Relaxed point defects in Co2Al9 (P21/c)

Each is one defect in a periodic cell, named by the atoms that it adds and removes. Nearby atoms may have rearranged, and its site needn't be the most stable one. Unless it was free, the lattice is the bulk crystal's, which may come from another functional.

One Co vacancy (Al72Co15), relaxed in r2SCAN:
87
Lattice="-5.3851 6.2339 -8.4426 -5.3851 -6.2339 -8.4426 -23.0581 0 -16.8923" pbc="T T T"
Al -31.521 0.229 -31.539
Al -29.343 -0.718 -29.93
Al -30.496 1.9 -29.505
Co -29.81 -2.377 -28.148
Al -27.708 -1.302 -27.605
Al -28.8 1.804 -27.254
Co -26.681 0.734 -26.734
Al -26.011 -1.204 -25.364
Al -28.386 -0.015 -25.283
Al -24.701 1.199 -25.284
Al -27.148 -3.821 -24.976
Al -27.162 2.42 -24.966
Co -24.044 -0.732 -23.924
Al -24.974 -2.903 -23.363
Al -21.96 -1.821 -23.391
Al -24.963 3.341 -23.374
Al -26.155 0.212 -23.074
Al -20.021 0.234 -23.11
Al -23.034 1.304 -23.045
Co -20.927 2.393 -22.512
Al -23.974 -0.712 -21.474
Al -17.832 -0.73 -21.483
Al -22.697 -3.132 -21.103
Al -20.29 -1.925 -21.138
Al -25.082 1.928 -21.084
Al -18.936 1.913 -21.085
Al -22.676 3.12 -21.108
Al -21.384 0.708 -20.753
Co -24.437 -2.391 -19.694
Co -18.285 -2.387 -19.703
Al -22.321 -1.305 -19.177
Al -16.17 -1.32 -19.167
Al -19.213 -0.225 -19.154
Al -20.375 2.887 -18.856
Al -20.373 -3.344 -18.847
Al -23.417 1.805 -18.835
Al -17.275 1.812 -18.821
Co -21.308 0.735 -18.304
Co -15.165 0.728 -18.298
Al -18.215 -2.408 -17.259
Al -18.177 3.839 -17.253
Al -20.655 -1.195 -16.922
Al -14.504 -1.18 -16.9
Al -23.048 0.009 -16.891
Al -16.918 -0.014 -16.899
Al -19.313 1.196 -16.869
Al -13.169 1.202 -16.87
Al -15.606 -3.814 -16.509
Al -15.639 2.382 -16.513
Co -18.656 -0.739 -15.496
Co -12.512 -0.733 -15.481
Al -13.431 -2.879 -14.897
Al -16.543 -1.786 -14.928
Al -10.394 -1.792 -14.939
Al -13.474 3.339 -14.942
Al -14.612 0.232 -14.624
Al -17.665 1.308 -14.618
Al -11.526 1.336 -14.626
Co -15.56 2.38 -14.066
Co -9.408 2.381 -14.08
Al -12.442 -0.698 -13.028
Al -11.14 -3.116 -12.651
Al -14.891 -1.916 -12.682
Al -8.738 -1.901 -12.681
Al -13.552 1.929 -12.64
Al -11.12 3.08 -12.616
Al -15.998 0.705 -12.301
Al -9.858 0.706 -12.311
Co -12.893 -2.386 -11.266
Al -10.801 -1.274 -10.705
Al -13.794 -0.214 -10.7
Al -7.702 -0.218 -10.699
Al -8.858 -3.327 -10.403
Al -11.821 1.814 -10.371
Al -8.841 2.82 -10.389
Al -6.662 -2.402 -8.814
Al -6.655 3.84 -8.805
Al -9.138 -1.221 -8.487
Al -11.487 0.022 -8.443
Al -7.725 1.212 -8.385
Co -7.144 -0.737 -7.046
Al -5.041 -1.826 -6.481
Al -6.117 1.311 -6.146
Co -4.009 2.391 -5.624
Al -3.361 -1.928 -4.24
Al -4.467 0.703 -3.859
Al -2.297 -0.225 -2.258
